Relaxed structures from a DFT study of P substituting for Si at the (211) twin boundary in C11b WSi2

They can include metastable forms and reference structures, such as a clean host or a free molecule. Learned potentials proposed many of the starting structures, and made any amorphous part.

A periodic cell (PSi107W54), relaxed in r2SCAN with the first 27 atoms held:
162
Lattice="9.3358 3.9674 0 -2.8725 7.9348 0 0 0 25.8618" pbc="T T T"
W 0.801 2.884 0
Si 3.208 4.11 0
Si 0.976 5.38 0
Si 8.158 5.38 0
W 2.955 6.852 0
Si -1.82 8.077 0
Si 5.362 8.077 0
Si 3.13 9.347 0
W 5.109 10.819 0
Si 2.856 1.69 1.214
Si 5.011 5.657 1.214
Si 7.165 9.625 1.214
W 5.042 3.079 1.57
W 0.015 7.047 1.57
W 7.197 7.046 1.57
Si 0.013 4.447 1.991
Si 7.195 4.447 1.991
Si 2.168 8.414 1.991
Si 0.013 4.447 23.871
Si 7.195 4.447 23.871
Si 2.168 8.414 23.871
W 5.042 3.079 24.292
W 0.015 7.047 24.292
W 7.197 7.046 24.292
Si 2.856 1.69 24.648
Si 5.011 5.657 24.648
Si 7.165 9.625 24.648
Si 0.036 1.905 2.446
Si 2.191 5.873 2.447
Si 4.345 9.84 2.446
W 2.145 3.313 2.96
W 4.3 7.28 2.961
W 6.454 11.248 2.96
Si 4.288 4.709 3.425
Si -0.739 8.677 3.425
Si 6.442 8.677 3.425
Si 4.318 2.175 3.863
Si -0.709 6.142 3.863
Si 6.472 6.142 3.864
W -0.715 3.57 4.346
W 6.466 3.57 4.345
W 1.439 7.537 4.344
Si 1.435 4.984 4.843
Si 8.616 4.984 4.843
Si 3.589 8.951 4.842
Si 1.449 2.441 5.269
Si 3.602 6.409 5.271
Si 5.756 10.376 5.27
W 3.599 3.837 5.774
W -1.428 7.805 5.772
W 5.754 7.805 5.772
Si -1.434 5.236 6.235
Si 5.747 5.236 6.237
Si 0.721 9.205 6.237
Si 5.755 2.699 6.7
Si 0.73 6.668 6.698
Si 7.909 6.668 6.7
W 0.725 4.099 7.172
W 7.901 4.098 7.167
W 2.876 8.066 7.166
Si 0.719 1.529 7.666
Si 2.871 5.492 7.674
Si 5.027 9.46 7.667
Si 2.886 2.951 8.097
Si -2.145 6.919 8.093
Si 5.039 6.917 8.095
W 5.032 4.364 8.597
W 0.012 8.335 8.592
W 7.191 8.332 8.597
Si -0.001 5.765 9.057
Si 7.185 5.76 9.071
Si 2.158 9.726 9.078
Si 0.036 3.23 9.517
Si 7.218 3.222 9.512
Si 2.192 7.194 9.506
W 0.023 0.657 9.97
W 2.162 4.655 10.007
W 4.33 8.586 9.977
Si 2.134 2.065 10.49
Si 4.297 6.03 10.493
Si 6.438 9.994 10.493
Si 4.312 3.482 10.944
Si 6.465 7.449 10.944
Si -0.747 7.458 10.924
W 6.47 4.845 11.361
W -0.711 4.864 11.363
W 1.428 8.8 11.365
Si -0.693 2.276 11.721
Si 3.614 10.204 11.723
P 1.429 6.232 11.775
W 1.353 1.072 12.934
Si 3.334 2.548 12.918
Si 8.288 3.813 12.948
W 3.537 5.042 12.915
Si -1.695 6.522 12.931
Si 5.502 6.511 12.931
W 5.669 9.008 12.93
Si 1.093 3.77 13.011
Si 3.297 7.799 12.974
Si -0.724 2.268 14.147
Si 1.407 6.258 14.07
Si 3.594 10.209 14.142
W -0.763 4.844 14.511
W 6.448 4.844 14.506
W 1.409 8.823 14.501
Si 4.29 3.484 14.914
Si -0.737 7.446 14.927
Si 6.443 7.443 14.93
Si 2.115 2.058 15.374
Si 4.263 6.022 15.361
Si 6.419 9.991 15.381
W 0.005 0.648 15.889
W 2.146 4.621 15.862
W 4.311 8.58 15.879
Si 2.165 7.183 16.336
Si 0.012 3.22 16.355
Si 7.198 3.218 16.355
Si -0.014 5.756 16.788
Si 7.169 5.754 16.795
Si 2.14 9.723 16.79
W 5.019 4.361 17.269
W -0.007 8.329 17.272
W 7.171 8.327 17.278
Si 2.868 2.953 17.758
Si -2.155 6.913 17.77
Si 5.023 6.912 17.767
Si 0.706 1.522 18.197
Si 2.857 5.488 18.189
Si 5.013 9.455 18.198
W 0.709 4.095 18.695
W 7.889 4.093 18.697
W 2.863 8.06 18.691
Si 5.741 2.695 19.162
Si 0.716 6.664 19.161
Si 7.896 6.663 19.165
Si -1.445 5.232 19.627
Si 5.735 5.232 19.625
Si 0.709 9.201 19.623
W 3.588 3.834 20.089
W -1.439 7.802 20.092
W 5.742 7.801 20.093
Si 1.44 2.439 20.591
Si 3.592 6.405 20.59
Si 5.748 10.372 20.593
Si 1.426 4.982 21.018
Si 8.608 4.981 21.02
Si 3.58 8.948 21.018
W -0.721 3.567 21.519
W 6.459 3.567 21.518
W 1.432 7.535 21.517
Si 4.312 2.172 21.998
Si -0.714 6.14 21.999
Si 6.466 6.139 21.999
Si 4.283 4.708 22.436
Si -0.744 8.675 22.436
Si 6.437 8.675 22.437
W 2.141 3.312 22.902
W 4.295 7.278 22.902
W 6.45 11.246 22.902
Si 0.033 1.904 23.414
Si 2.187 5.872 23.413
Si 4.341 9.839 23.414

A periodic cell (PSi107W54), relaxed in r2SCAN with the first 27 atoms held:
162
Lattice="9.3358 3.9674 0 -2.8725 7.9348 0 0 0 25.8618" pbc="T T T"
W 0.801 2.884 0
Si 3.208 4.11 0
Si 0.976 5.38 0
Si 8.158 5.38 0
W 2.955 6.852 0
Si -1.82 8.077 0
Si 5.362 8.077 0
Si 3.13 9.347 0
W 5.109 10.819 0
Si 2.856 1.69 1.214
Si 5.011 5.657 1.214
Si 7.165 9.625 1.214
W 5.042 3.079 1.57
W 0.015 7.047 1.57
W 7.197 7.046 1.57
Si 0.013 4.447 1.991
Si 7.195 4.447 1.991
Si 2.168 8.414 1.991
Si 0.013 4.447 23.871
Si 7.195 4.447 23.871
Si 2.168 8.414 23.871
W 5.042 3.079 24.292
W 0.015 7.047 24.292
W 7.197 7.046 24.292
Si 2.856 1.69 24.648
Si 5.011 5.657 24.648
Si 7.165 9.625 24.648
Si 0.034 1.905 2.446
Si 2.189 5.872 2.445
Si 4.344 9.84 2.445
W 2.142 3.312 2.959
W 4.297 7.28 2.958
W 6.452 11.247 2.959
Si 4.285 4.708 3.423
Si -0.742 8.676 3.423
Si 6.439 8.676 3.423
Si 4.314 2.174 3.861
Si -0.712 6.141 3.861
Si 6.469 6.141 3.861
W -0.719 3.569 4.343
W 6.462 3.568 4.342
W 1.435 7.536 4.343
Si 1.43 4.983 4.84
Si 8.611 4.983 4.84
Si 3.585 8.95 4.839
Si 1.442 2.44 5.268
Si 3.597 6.407 5.267
Si 5.752 10.375 5.268
W 3.593 3.836 5.767
W -1.433 7.804 5.77
W 5.747 7.804 5.767
Si -1.441 5.235 6.234
Si 5.741 5.235 6.231
Si 0.714 9.202 6.232
Si 5.749 2.698 6.694
Si 0.721 6.665 6.695
Si 7.902 6.666 6.696
W 0.715 4.097 7.167
W 7.896 4.097 7.164
W 2.868 8.063 7.165
Si 0.708 1.525 7.665
Si 2.866 5.491 7.662
Si 5.019 9.459 7.663
Si 2.879 2.95 8.087
Si -2.151 6.92 8.093
Si 5.033 6.916 8.089
W 5.028 4.364 8.582
W 0.006 8.332 8.591
W 7.18 8.332 8.587
Si -0.007 5.76 9.068
Si 7.173 5.759 9.069
Si 2.153 9.724 9.064
Si 0.014 3.228 9.514
Si 7.203 3.223 9.507
Si 2.18 7.184 9.505
W 0.006 0.657 9.98
W 2.169 4.617 9.98
W 4.317 8.583 9.975
Si 2.108 2.062 10.458
Si 4.277 6.024 10.48
Si 6.428 9.996 10.481
Si 4.295 3.479 10.919
Si 6.452 7.45 10.941
Si -0.725 7.458 10.938
W 6.436 4.845 11.357
W -0.748 4.866 11.356
W 1.415 8.837 11.376
Si -0.711 2.287 11.741
Si 1.444 6.237 11.731
Si 3.612 10.208 11.723
W 1.429 1.121 12.931
P 3.395 2.507 12.931
Si 1.086 3.83 12.931
Si 8.271 3.819 12.931
W 3.512 5.004 12.931
Si -1.699 6.543 12.931
Si 5.477 6.51 12.931
Si 3.273 7.788 12.931
W 5.673 9.007 12.931
Si -0.711 2.286 14.121
Si 1.444 6.237 14.13
Si 3.612 10.208 14.138
W 6.436 4.845 14.505
W -0.749 4.866 14.506
W 1.415 8.837 14.486
Si 4.295 3.479 14.942
Si 6.452 7.449 14.92
Si -0.725 7.458 14.924
Si 2.108 2.061 15.403
Si 4.276 6.024 15.382
Si 6.428 9.996 15.381
W 0.005 0.656 15.882
W 2.168 4.617 15.882
W 4.316 8.583 15.887
Si 0.014 3.228 16.348
Si 7.202 3.223 16.355
Si 2.179 7.183 16.357
Si -0.008 5.76 16.794
Si 7.173 5.759 16.793
Si 2.153 9.724 16.798
W 5.027 4.364 17.279
W 0.005 8.332 17.271
W 7.179 8.332 17.274
Si 2.878 2.95 17.775
Si -2.151 6.919 17.769
Si 5.033 6.916 17.773
Si 0.708 1.525 18.197
Si 2.865 5.49 18.2
Si 5.019 9.459 18.199
W 0.714 4.097 18.695
W 7.896 4.097 18.698
W 2.868 8.063 18.697
Si 5.748 2.698 19.168
Si 0.721 6.665 19.167
Si 7.901 6.666 19.166
Si -1.441 5.235 19.627
Si 5.741 5.234 19.63
Si 0.714 9.201 19.63
W 3.592 3.835 20.095
W -1.434 7.804 20.091
W 5.747 7.804 20.094
Si 1.442 2.44 20.594
Si 3.597 6.407 20.595
Si 5.752 10.375 20.594
Si 1.43 4.983 21.022
Si 8.611 4.983 21.022
Si 3.585 8.95 21.023
W -0.719 3.569 21.519
W 6.462 3.568 21.52
W 1.436 7.536 21.52
Si 4.314 2.173 22.001
Si -0.712 6.141 22.001
Si 6.469 6.141 22.001
Si 4.285 4.708 22.439
Si -0.742 8.676 22.438
Si 6.439 8.676 22.438
W 2.143 3.312 22.903
W 4.297 7.28 22.904
W 6.452 11.247 22.903
Si 0.035 1.905 23.416
Si 2.189 5.872 23.417
Si 4.344 9.84 23.417

A periodic cell (PSi107W54), relaxed in r2SCAN with the first 27 atoms held:
162
Lattice="9.3358 3.9674 0 -2.8725 7.9348 0 0 0 25.8618" pbc="T T T"
W 0.801 2.884 0
Si 3.208 4.11 0
Si 0.976 5.38 0
Si 8.158 5.38 0
W 2.955 6.852 0
Si -1.82 8.077 0
Si 5.362 8.077 0
Si 3.13 9.347 0
W 5.109 10.819 0
Si 2.856 1.69 1.214
Si 5.011 5.657 1.214
Si 7.165 9.625 1.214
W 5.042 3.079 1.57
W 0.015 7.047 1.57
W 7.197 7.046 1.57
Si 0.013 4.447 1.991
Si 7.195 4.447 1.991
Si 2.168 8.414 1.991
Si 0.013 4.447 23.871
Si 7.195 4.447 23.871
Si 2.168 8.414 23.871
W 5.042 3.079 24.292
W 0.015 7.047 24.292
W 7.197 7.046 24.292
Si 2.856 1.69 24.648
Si 5.011 5.657 24.648
Si 7.165 9.625 24.648
Si 0.034 1.904 2.444
Si 2.189 5.872 2.444
Si 4.343 9.84 2.445
W 2.142 3.312 2.96
W 4.296 7.279 2.961
W 6.451 11.246 2.962
Si 4.285 4.708 3.421
Si -0.742 8.675 3.422
Si 6.439 8.675 3.424
Si 4.314 2.174 3.861
Si -0.713 6.14 3.86
Si 6.468 6.141 3.861
W -0.72 3.568 4.346
W 6.462 3.569 4.346
W 1.434 7.535 4.345
Si 1.43 4.982 4.839
Si 8.61 4.982 4.84
Si 3.584 8.949 4.84
Si 1.443 2.44 5.264
Si 3.597 6.406 5.268
Si 5.751 10.375 5.268
W 3.593 3.837 5.768
W -1.431 7.802 5.772
W 5.745 7.803 5.772
Si -1.442 5.234 6.234
Si 5.74 5.235 6.235
Si 0.714 9.199 6.233
Si 5.748 2.698 6.694
Si 0.723 6.661 6.691
Si 7.899 6.666 6.696
W 0.715 4.096 7.169
W 7.895 4.096 7.172
W 2.864 8.062 7.169
Si 0.705 1.526 7.649
Si 2.864 5.489 7.671
Si 5.017 9.459 7.665
Si 2.886 2.953 8.068
Si -2.15 6.917 8.093
Si 5.031 6.917 8.095
W 5.027 4.362 8.592
W -0.007 8.35 8.607
W 7.179 8.333 8.59
Si -0.001 5.755 9.068
Si 7.177 5.755 9.071
Si 2.161 9.729 9.062
Si -0.009 3.229 9.501
Si 7.206 3.222 9.516
Si 2.175 7.186 9.514
W 0.043 0.671 9.972
W 2.165 4.595 9.982
W 4.315 8.586 9.979
P 2.13 2.027 10.461
Si 4.272 6.026 10.489
Si 6.427 9.994 10.49
Si 6.45 7.45 10.943
Si 4.324 3.49 10.952
Si -0.728 7.406 10.951
W 1.384 8.835 11.336
W -0.732 4.846 11.362
W 6.454 4.851 11.36
Si -0.716 2.272 11.737
Si 1.454 6.233 11.727
Si 3.598 10.208 11.735
W 1.364 1.089 12.897
W 3.515 5.048 12.922
Si -1.699 6.521 12.937
Si 5.489 6.521 12.937
Si 3.256 7.791 12.933
W 5.667 9.014 12.929
Si 3.342 2.564 12.952
Si 1.099 3.823 12.954
Si 8.277 3.821 12.958
Si -0.712 2.282 14.14
Si 1.44 6.246 14.133
Si 3.596 10.213 14.138
W -0.74 4.854 14.505
W 6.442 4.855 14.51
W 1.419 8.819 14.499
Si 4.301 3.488 14.932
Si -0.731 7.456 14.921
Si 6.449 7.454 14.927
Si 2.115 2.061 15.375
Si 4.271 6.03 15.379
Si 6.424 9.996 15.379
W 0.009 0.654 15.881
W 2.162 4.62 15.881
W 4.317 8.59 15.887
Si 0.02 3.224 16.355
Si 7.201 3.224 16.356
Si 2.176 7.191 16.352
Si -0.008 5.761 16.793
Si 7.173 5.761 16.796
Si 2.147 9.727 16.794
W 5.025 4.366 17.276
W -0.001 8.333 17.27
W 7.18 8.333 17.274
Si 2.876 2.951 17.769
Si -2.151 6.919 17.77
Si 5.03 6.919 17.771
Si 0.71 1.525 18.198
Si 2.863 5.492 18.198
Si 5.018 9.46 18.199
W 0.714 4.098 18.697
W 7.896 4.098 18.698
W 2.867 8.065 18.697
Si 5.747 2.699 19.166
Si 0.72 6.667 19.165
Si 7.901 6.667 19.166
Si -1.441 5.236 19.628
Si 5.741 5.236 19.629
Si 0.713 9.203 19.627
W 3.592 3.837 20.093
W -1.434 7.804 20.092
W 5.747 7.804 20.094
Si 1.442 2.441 20.593
Si 3.597 6.408 20.594
Si 5.751 10.376 20.594
Si 1.43 4.984 21.021
Si 8.611 4.984 21.022
Si 3.584 8.951 21.021
W -0.719 3.569 21.52
W 6.462 3.569 21.519
W 1.435 7.536 21.519
Si 4.314 2.174 22
Si -0.713 6.141 22
Si 6.469 6.141 22.001
Si 4.285 4.709 22.438
Si -0.742 8.676 22.438
Si 6.439 8.676 22.438
W 2.143 3.313 22.903
W 4.297 7.28 22.904
W 6.452 11.247 22.904
Si 0.034 1.905 23.415
Si 2.189 5.872 23.415
Si 4.343 9.84 23.415

A periodic cell (PSi107W54), relaxed in r2SCAN with the first 27 atoms held:
162
Lattice="9.3358 3.9674 0 -2.8725 7.9348 0 0 0 25.8618" pbc="T T T"
W 0.801 2.884 0
Si 3.208 4.11 0
Si 0.976 5.38 0
Si 8.158 5.38 0
W 2.955 6.852 0
Si -1.82 8.077 0
Si 5.362 8.077 0
Si 3.13 9.347 0
W 5.109 10.819 0
Si 2.856 1.69 1.214
Si 5.011 5.657 1.214
Si 7.165 9.625 1.214
W 5.042 3.079 1.57
W 0.015 7.047 1.57
W 7.197 7.046 1.57
Si 0.013 4.447 1.991
Si 7.195 4.447 1.991
Si 2.168 8.414 1.991
Si 0.013 4.447 23.871
Si 7.195 4.447 23.871
Si 2.168 8.414 23.871
W 5.042 3.079 24.292
W 0.015 7.047 24.292
W 7.197 7.046 24.292
Si 2.856 1.69 24.648
Si 5.011 5.657 24.648
Si 7.165 9.625 24.648
Si 0.035 1.905 2.444
Si 2.189 5.872 2.443
Si 4.344 9.839 2.444
W 2.143 3.312 2.962
W 4.297 7.279 2.962
W 6.452 11.247 2.962
Si 4.285 4.708 3.423
Si -0.742 8.675 3.423
Si 6.44 8.675 3.422
Si 4.316 2.172 3.859
Si -0.712 6.141 3.86
Si 6.47 6.141 3.861
W -0.719 3.569 4.347
W 6.461 3.568 4.346
W 1.437 7.537 4.347
Si 1.431 4.981 4.838
Si 8.611 4.982 4.84
Si 3.586 8.949 4.84
Si 1.444 2.44 5.267
Si 3.599 6.41 5.266
Si 5.752 10.375 5.268
W 3.595 3.834 5.771
W -1.432 7.806 5.775
W 5.746 7.805 5.77
Si -1.441 5.234 6.234
Si 5.744 5.234 6.232
Si 0.715 9.2 6.235
Si 5.751 2.698 6.694
Si 0.718 6.663 6.688
Si 7.905 6.665 6.699
W 0.718 4.098 7.17
W 7.897 4.095 7.167
W 2.861 8.055 7.192
Si 2.876 5.484 7.642
Si 0.711 1.525 7.663
Si 5.021 9.456 7.668
Si 2.875 2.952 8.095
Si -2.148 6.92 8.094
Si 5.044 6.917 8.087
W 5.029 4.372 8.591
W 0.032 8.319 8.603
W 7.183 8.332 8.593
Si -0.026 5.75 9.06
Si 7.182 5.759 9.072
Si 2.152 9.771 9.059
Si 0.035 3.225 9.516
Si 7.214 3.225 9.516
P 2.177 7.219 9.523
W 0.021 0.655 9.967
W 2.173 4.646 9.961
W 4.295 8.571 9.965
Si 2.124 2.07 10.491
Si 4.301 6.022 10.498
Si 6.43 9.993 10.494
Si 4.296 3.49 10.941
Si -0.739 7.45 10.945
Si 6.456 7.451 10.942
W 1.428 8.804 11.335
W 6.457 4.849 11.36
W -0.726 4.853 11.357
Si -0.699 2.274 11.728
Si 3.607 10.206 11.73
Si 1.439 6.236 11.752
W 1.357 1.079 12.927
Si 3.331 2.553 12.924
W 3.511 5.048 12.92
Si -1.695 6.518 12.933
Si 5.49 6.518 12.932
W 5.666 9.012 12.925
Si 1.098 3.816 12.96
Si 8.283 3.819 12.957
Si 3.257 7.787 12.951
Si -0.719 2.277 14.139
Si 1.433 6.246 14.142
Si 3.591 10.213 14.135
W -0.747 4.851 14.507
W 6.437 4.853 14.505
W 1.409 8.822 14.496
Si 4.29 3.484 14.922
Si -0.738 7.452 14.925
Si 6.443 7.451 14.927
Si 2.111 2.06 15.376
Si 4.266 6.027 15.376
Si 6.42 9.994 15.378
W 0.003 0.652 15.883
W 2.157 4.619 15.88
W 4.311 8.587 15.882
Si 0.015 3.222 16.355
Si 7.196 3.222 16.354
Si 2.17 7.191 16.354
Si -0.013 5.758 16.794
Si 7.168 5.758 16.794
Si 2.141 9.726 16.791
W 5.02 4.364 17.272
W -0.006 8.331 17.271
W 7.174 8.331 17.274
Si 2.872 2.949 17.769
Si -2.156 6.917 17.77
Si 5.026 6.917 17.77
Si 0.705 1.524 18.198
Si 2.859 5.491 18.197
Si 5.014 9.458 18.198
W 0.71 4.096 18.696
W 7.891 4.096 18.697
W 2.864 8.064 18.696
Si 5.743 2.698 19.165
Si 0.717 6.665 19.165
Si 7.898 6.665 19.166
Si -1.445 5.234 19.628
Si 5.737 5.234 19.627
Si 0.71 9.202 19.627
W 3.589 3.836 20.092
W -1.438 7.803 20.092
W 5.744 7.803 20.093
Si 1.44 2.44 20.593
Si 3.594 6.407 20.593
Si 5.748 10.374 20.593
Si 1.427 4.983 21.021
Si 8.608 4.982 21.021
Si 3.581 8.95 21.021
W -0.721 3.568 21.519
W 6.46 3.568 21.519
W 1.433 7.536 21.519
Si 4.312 2.173 22
Si -0.714 6.141 22
Si 6.467 6.141 22
Si 4.283 4.708 22.438
Si -0.744 8.676 22.438
Si 6.438 8.675 22.438
W 2.141 3.312 22.903
W 4.296 7.279 22.903
W 6.45 11.247 22.903
Si 0.033 1.904 23.415
Si 2.188 5.872 23.415
Si 4.342 9.839 23.415

A periodic cell (PSi107W54), relaxed in r2SCAN with the first 27 atoms held:
162
Lattice="9.3358 3.9674 0 -2.8725 7.9348 0 0 0 25.8618" pbc="T T T"
W 0.801 2.884 0
Si 3.208 4.11 0
Si 0.976 5.38 0
Si 8.158 5.38 0
W 2.955 6.852 0
Si -1.82 8.077 0
Si 5.362 8.077 0
Si 3.13 9.347 0
W 5.109 10.819 0
Si 2.856 1.69 1.214
Si 5.011 5.657 1.214
Si 7.165 9.625 1.214
W 5.042 3.079 1.57
W 0.015 7.047 1.57
W 7.197 7.046 1.57
Si 0.013 4.447 1.991
Si 7.195 4.447 1.991
Si 2.168 8.414 1.991
Si 0.013 4.447 23.871
Si 7.195 4.447 23.871
Si 2.168 8.414 23.871
W 5.042 3.079 24.292
W 0.015 7.047 24.292
W 7.197 7.046 24.292
Si 2.856 1.69 24.648
Si 5.011 5.657 24.648
Si 7.165 9.625 24.648
Si 0.034 1.905 2.445
Si 2.188 5.872 2.444
Si 4.343 9.84 2.445
W 2.142 3.312 2.96
W 4.297 7.28 2.961
W 6.45 11.247 2.961
Si 4.284 4.708 3.423
Si -0.743 8.676 3.422
Si 6.438 8.675 3.423
Si 4.313 2.174 3.861
Si -0.713 6.141 3.861
Si 6.468 6.141 3.862
W -0.721 3.568 4.345
W 6.461 3.569 4.346
W 1.433 7.537 4.344
Si 1.428 4.982 4.84
Si 8.609 4.983 4.841
Si 3.583 8.95 4.84
Si 1.441 2.439 5.265
Si 3.595 6.408 5.267
Si 5.749 10.375 5.268
W 3.59 3.836 5.77
W -1.436 7.804 5.77
W 5.746 7.805 5.773
Si -1.443 5.234 6.231
Si 5.738 5.235 6.234
Si 0.711 9.202 6.235
Si 5.745 2.699 6.698
Si 0.719 6.668 6.692
Si 7.9 6.665 6.697
W 0.71 4.096 7.167
W 7.894 4.099 7.173
W 2.864 8.066 7.165
Si 0.708 1.522 7.667
Si 2.864 5.493 7.661
Si 5.013 9.459 7.665
Si 2.875 2.951 8.088
Si -2.156 6.915 8.083
Si 5.028 6.918 8.095
W 5.024 4.364 8.591
W -0.011 8.327 8.602
W 7.182 8.332 8.595
Si 0 5.753 9.043
Si 7.169 5.758 9.068
Si 2.144 9.725 9.071
Si 0.015 3.228 9.512
Si 7.201 3.225 9.514
Si 2.173 7.191 9.505
W 0.045 0.638 9.994
W 2.157 4.631 9.972
W 4.308 8.588 9.978
Si 2.122 2.106 10.465
Si 4.272 6.03 10.491
Si 6.398 9.981 10.482
Si 4.298 3.487 10.942
Si 6.453 7.452 10.944
P -0.753 7.473 10.97
W 1.374 8.806 11.345
W -0.738 4.879 11.35
W 6.452 4.854 11.354
Si -0.706 2.283 11.726
Si 1.475 6.237 11.745
Si 3.589 10.211 11.734
W 1.363 1.066 12.906
Si 3.334 2.553 12.938
Si 1.101 3.826 12.931
Si 8.275 3.82 12.932
W 3.524 5.041 12.929
Si 5.49 6.519 12.935
Si 3.254 7.792 12.926
W 5.666 9.013 12.922
Si -1.707 6.516 12.957
Si -0.709 2.274 14.134
Si 1.442 6.245 14.131
Si 3.598 10.21 14.136
W -0.735 4.848 14.502
W 6.45 4.851 14.505
W 1.42 8.817 14.502
Si 4.303 3.482 14.926
Si 6.453 7.45 14.924
Si -0.723 7.45 14.927
Si 2.123 2.059 15.376
Si 4.274 6.027 15.373
Si 6.428 9.992 15.379
W 0.015 0.652 15.88
W 2.166 4.619 15.883
W 4.322 8.588 15.885
Si 0.026 3.221 16.352
Si 7.206 3.222 16.352
Si 2.18 7.189 16.35
Si -0.003 5.757 16.793
Si 7.178 5.758 16.793
Si 2.152 9.726 16.794
W 5.03 4.364 17.273
W 0.003 8.331 17.271
W 7.184 8.331 17.272
Si 2.88 2.95 17.768
Si -2.147 6.916 17.769
Si 5.034 6.916 17.769
Si 0.714 1.524 18.196
Si 2.867 5.491 18.196
Si 5.022 9.459 18.197
W 0.717 4.096 18.697
W 7.899 4.096 18.696
W 2.871 8.063 18.697
Si 5.75 2.698 19.164
Si 0.724 6.665 19.165
Si 7.905 6.665 19.165
Si -1.438 5.234 19.627
Si 5.743 5.234 19.627
Si 0.717 9.202 19.627
W 3.595 3.836 20.092
W -1.432 7.803 20.092
W 5.75 7.803 20.093
Si 1.445 2.44 20.593
Si 3.599 6.407 20.593
Si 5.754 10.375 20.593
Si 1.432 4.983 21.02
Si 8.613 4.983 21.02
Si 3.586 8.95 21.02
W -0.717 3.568 21.519
W 6.464 3.568 21.519
W 1.437 7.536 21.519
Si 4.316 2.173 22
Si -0.711 6.141 22
Si 6.47 6.141 22
Si 4.286 4.709 22.437
Si -0.741 8.676 22.437
Si 6.441 8.676 22.437
W 2.144 3.312 22.903
W 4.298 7.28 22.903
W 6.453 11.247 22.903
Si 0.035 1.905 23.415
Si 2.189 5.872 23.415
Si 4.344 9.84 23.415

A periodic cell (PSi107W54), relaxed in r2SCAN with the first 27 atoms held:
162
Lattice="9.3358 3.9674 0 -2.8725 7.9348 0 0 0 25.8618" pbc="T T T"
W 0.801 2.884 0
Si 3.208 4.11 0
Si 0.976 5.38 0
Si 8.158 5.38 0
W 2.955 6.852 0
Si -1.82 8.077 0
Si 5.362 8.077 0
Si 3.13 9.347 0
W 5.109 10.819 0
Si 2.856 1.69 1.214
Si 5.011 5.657 1.214
Si 7.165 9.625 1.214
W 5.042 3.079 1.57
W 0.015 7.047 1.57
W 7.197 7.046 1.57
Si 0.013 4.447 1.991
Si 7.195 4.447 1.991
Si 2.168 8.414 1.991
Si 0.013 4.447 23.871
Si 7.195 4.447 23.871
Si 2.168 8.414 23.871
W 5.042 3.079 24.292
W 0.015 7.047 24.292
W 7.197 7.046 24.292
Si 2.856 1.69 24.648
Si 5.011 5.657 24.648
Si 7.165 9.625 24.648
Si 0.036 1.905 2.446
Si 2.189 5.872 2.446
Si 4.344 9.839 2.446
W 2.144 3.313 2.958
W 4.298 7.28 2.958
W 6.453 11.247 2.957
Si 4.286 4.708 3.425
Si -0.741 8.676 3.424
Si 6.44 8.676 3.424
Si 4.316 2.174 3.863
Si -0.711 6.141 3.862
Si 6.47 6.141 3.862
W -0.717 3.568 4.341
W 6.463 3.568 4.341
W 1.436 7.536 4.342
Si 1.431 4.983 4.842
Si 8.613 4.983 4.839
Si 3.585 8.95 4.841
Si 1.445 2.44 5.269
Si 3.598 6.407 5.269
Si 5.753 10.374 5.266
W 3.595 3.836 5.769
W -1.432 7.803 5.768
W 5.749 7.803 5.766
Si -1.439 5.234 6.234
Si 5.743 5.234 6.234
Si 0.715 9.202 6.237
Si 5.75 2.697 6.697
Si 0.723 6.665 6.698
Si 7.904 6.665 6.696
W 0.717 4.097 7.164
W 7.898 4.096 7.159
W 2.868 8.062 7.163
Si 0.713 1.525 7.662
Si 2.865 5.492 7.668
Si 5.022 9.459 7.66
Si 2.879 2.952 8.097
Si -2.147 6.915 8.09
Si 5.033 6.915 8.089
W 5.029 4.365 8.588
W 0.003 8.334 8.592
W 7.184 8.329 8.585
Si -0.007 5.759 9.071
Si 7.18 5.756 9.065
Si 2.15 9.729 9.069
Si 0.023 3.223 9.509
Si 7.208 3.22 9.502
Si 2.18 7.187 9.518
W 0.016 0.65 9.97
W 2.162 4.623 9.985
W 4.325 8.592 9.957
Si 2.119 2.061 10.483
Si 4.282 6.025 10.489
Si 6.427 9.991 10.48
Si 4.302 3.483 10.943
Si -0.733 7.45 10.943
Si 6.438 7.443 10.935
W -0.75 4.845 11.359
W 6.463 4.842 11.352
W 1.424 8.813 11.364
Si -0.704 2.271 11.714
Si 1.4 6.236 11.739
Si 3.604 10.215 11.719
W 1.343 1.074 12.931
Si 3.318 2.56 12.931
Si 1.088 3.82 12.932
Si 8.277 3.815 12.932
W 3.523 5.048 12.931
Si -1.723 6.512 12.931
Si 5.512 6.494 12.93
P 3.176 7.774 12.932
W 5.632 8.982 12.931
Si -0.705 2.27 14.148
Si 1.399 6.237 14.123
Si 3.603 10.215 14.143
W -0.751 4.845 14.503
W 6.462 4.842 14.51
W 1.423 8.813 14.499
Si 4.301 3.483 14.919
Si -0.735 7.45 14.919
Si 6.436 7.443 14.927
Si 2.117 2.061 15.379
Si 4.281 6.025 15.374
Si 6.425 9.991 15.382
W 0.014 0.65 15.892
W 2.161 4.623 15.877
W 4.324 8.592 15.905
Si 2.178 7.187 16.345
Si 0.021 3.223 16.354
Si 7.207 3.22 16.36
Si -0.008 5.759 16.791
Si 7.179 5.756 16.797
Si 2.149 9.729 16.793
W 5.027 4.365 17.274
W 0.002 8.334 17.27
W 7.183 8.329 17.276
Si 2.878 2.952 17.765
Si -2.148 6.915 17.772
Si 5.032 6.915 17.773
Si 0.712 1.525 18.2
Si 2.864 5.492 18.194
Si 5.021 9.459 18.202
W 0.716 4.097 18.698
W 7.897 4.096 18.703
W 2.867 8.062 18.699
Si 5.749 2.697 19.166
Si 0.722 6.665 19.164
Si 7.903 6.665 19.166
Si -1.439 5.234 19.628
Si 5.742 5.234 19.628
Si 0.714 9.202 19.625
W 3.594 3.836 20.093
W -1.433 7.803 20.094
W 5.748 7.803 20.096
Si 1.444 2.44 20.593
Si 3.597 6.407 20.593
Si 5.753 10.374 20.595
Si 1.431 4.983 21.02
Si 8.613 4.983 21.023
Si 3.585 8.95 21.021
W -0.717 3.568 21.521
W 6.463 3.568 21.521
W 1.436 7.536 21.52
Si 4.315 2.173 21.999
Si -0.711 6.141 22
Si 6.47 6.141 22
Si 4.286 4.709 22.437
Si -0.741 8.676 22.437
Si 6.44 8.676 22.438
W 2.144 3.313 22.903
W 4.298 7.279 22.904
W 6.452 11.247 22.904
Si 0.036 1.905 23.416
Si 2.189 5.872 23.415
Si 4.344 9.839 23.416
